Relaxed surfaces of Sn4TeSe3 (Pm)

Miller indices refer to the conventional cell with roughly a = 4.7 Å, b = 4.3 Å, c = 12.0 Å, beta = 90.5°. A slab's termination, or an adsorbate's site, needn't be the most stable one. Unless it was free, the lattice is the bulk crystal's, which may come from another functional.

A (100) slab (9 Se, 12 Sn and 3 Te atoms), relaxed in r2SCAN+rVV10 with the first 10 atoms held:
24
Lattice="4.2285 0 0 0 11.5805 0 0 0 29.0176" pbc="T T F"
Sn 0 5.902 11.642
Sn 0 11.493 12.875
Te 0 2.852 13.355
Se 2.114 6.187 13.497
Sn 2.114 8.908 13.872
Sn 2.114 3.1 15.431
Se 2.114 0.334 15.56
Se 0 8.642 15.723
Sn 0 5.898 16.143
Sn 0 11.489 17.376
Sn 0 5.369 7.494
Te 0 2.634 8.525
Se 2.114 6.234 9.059
Sn 2.114 9.095 9.424
Sn 2.114 2.996 10.544
Se 2.114 0.279 11.072
Se 0 8.661 11.141
Se 2.114 6.18 17.942
Te 0 2.857 18.117
Sn 2.114 8.828 18.446
Se 2.114 0.199 20.15
Sn 2.114 2.948 20.118
Se 0 8.426 20.224
Sn 0 10.719 21.605

A (100) slab (15 Se, 20 Sn and 5 Te atoms), relaxed in r2SCAN+rVV10 with the first 16 atoms held:
40
Lattice="4.2285 0 0 0 11.5805 0 0 0 38.0207" pbc="T T F"
Sn 2.114 3.1 15.431
Se 2.114 0.334 15.56
Se 0 8.642 15.723
Sn 0 5.898 16.143
Sn 0 11.489 17.376
Te 0 2.848 17.856
Se 2.114 6.183 17.999
Sn 2.114 8.904 18.373
Sn 2.114 3.096 19.933
Se 2.114 0.33 20.062
Se 0 8.637 20.225
Sn 0 5.894 20.645
Sn 0 11.485 21.878
Te 0 2.844 22.358
Se 2.114 6.178 22.5
Sn 2.114 8.9 22.875
Sn 0 5.43 7.429
Te 0 2.697 8.468
Se 2.114 6.254 9.01
Sn 2.114 9.08 9.382
Sn 2.114 3.077 10.479
Se 2.114 0.366 10.967
Se 0 8.663 11.103
Sn 0 5.874 11.643
Sn 0 0.043 12.749
Te 0 2.918 13.362
Se 2.114 6.303 13.418
Sn 2.114 9.002 13.916
Sn 2.114 3.131 24.4
Se 2.114 0.405 24.714
Se 0 8.652 24.689
Sn 0 5.971 25.316
Sn 0 11.453 26.449
Te 0 2.865 27.143
Se 2.114 6.246 27.103
Sn 2.114 8.894 27.582
Sn 2.114 3.033 29.131
Se 2.114 0.272 29.213
Se 0 8.513 29.358
Sn 0 10.836 30.697

A (102) slab (9 Se, 12 Sn and 3 Te atoms), relaxed in r2SCAN+rVV10 with the first 8 atoms held:
24
Lattice="4.2285 0 0 0 14.6621 0 0 0 23.5292" pbc="T T F"
Se 2.114 1.912 10.695
Te 0 5.306 10.964
Sn 2.114 13.165 11.209
Sn 0 9.422 11.294
Sn 0 2.692 12.39
Sn 2.114 6.777 12.45
Se 2.114 10.787 12.584
Se 0 14.091 12.834
Te 0 2.385 7.116
Se 2.114 13.712 7.138
Sn 2.114 10.996 7.601
Sn 0 6.584 8.32
Sn 2.114 3.699 8.619
Sn 0 14.578 8.688
Se 2.114 8.151 9.105
Se 0 11.357 9.376
Se 2.114 4.68 14.245
Te 0 8.019 14.759
Sn 2.114 1.423 14.862
Sn 0 12.513 15.019
Sn 2.114 9.928 15.256
Sn 0 4.901 16.052
Se 2.114 13.748 16.246
Se 0 2.188 16.448

A (102) slab (15 Se, 20 Sn and 5 Te atoms), relaxed in r2SCAN+rVV10 with the first 16 atoms held:
40
Lattice="4.2285 0 0 0 14.6621 0 0 0 30.6401" pbc="T T F"
Sn 0 2.692 12.39
Sn 2.114 6.777 12.45
Se 2.114 10.787 12.584
Se 0 14.091 12.834
Se 2.114 4.673 14.251
Te 0 8.067 14.519
Sn 2.114 1.263 14.764
Sn 0 12.183 14.85
Sn 0 5.453 15.945
Sn 2.114 9.538 16.006
Se 2.114 13.548 16.14
Se 0 2.19 16.389
Se 2.114 7.434 17.806
Te 0 10.828 18.075
Sn 2.114 4.024 18.32
Sn 0 0.282 18.405
Te 0 2.39 7.143
Se 2.114 13.725 7.118
Sn 2.114 11.006 7.58
Sn 0 6.547 8.329
Sn 2.114 3.718 8.629
Sn 0 14.553 8.685
Se 2.114 8.118 9.069
Se 0 11.359 9.348
Se 2.114 1.95 10.732
Te 0 5.307 11.011
Sn 2.114 13.188 11.204
Sn 0 9.425 11.289
Sn 0 8.177 19.487
Sn 2.114 12.263 19.614
Se 2.114 1.628 19.676
Se 0 4.922 19.899
Se 2.114 10.183 21.416
Te 0 13.541 21.862
Sn 2.114 6.976 21.989
Sn 0 3.372 22.117
Sn 2.114 0.791 22.355
Sn 0 10.41 23.216
Se 2.114 4.602 23.338
Se 0 7.697 23.598
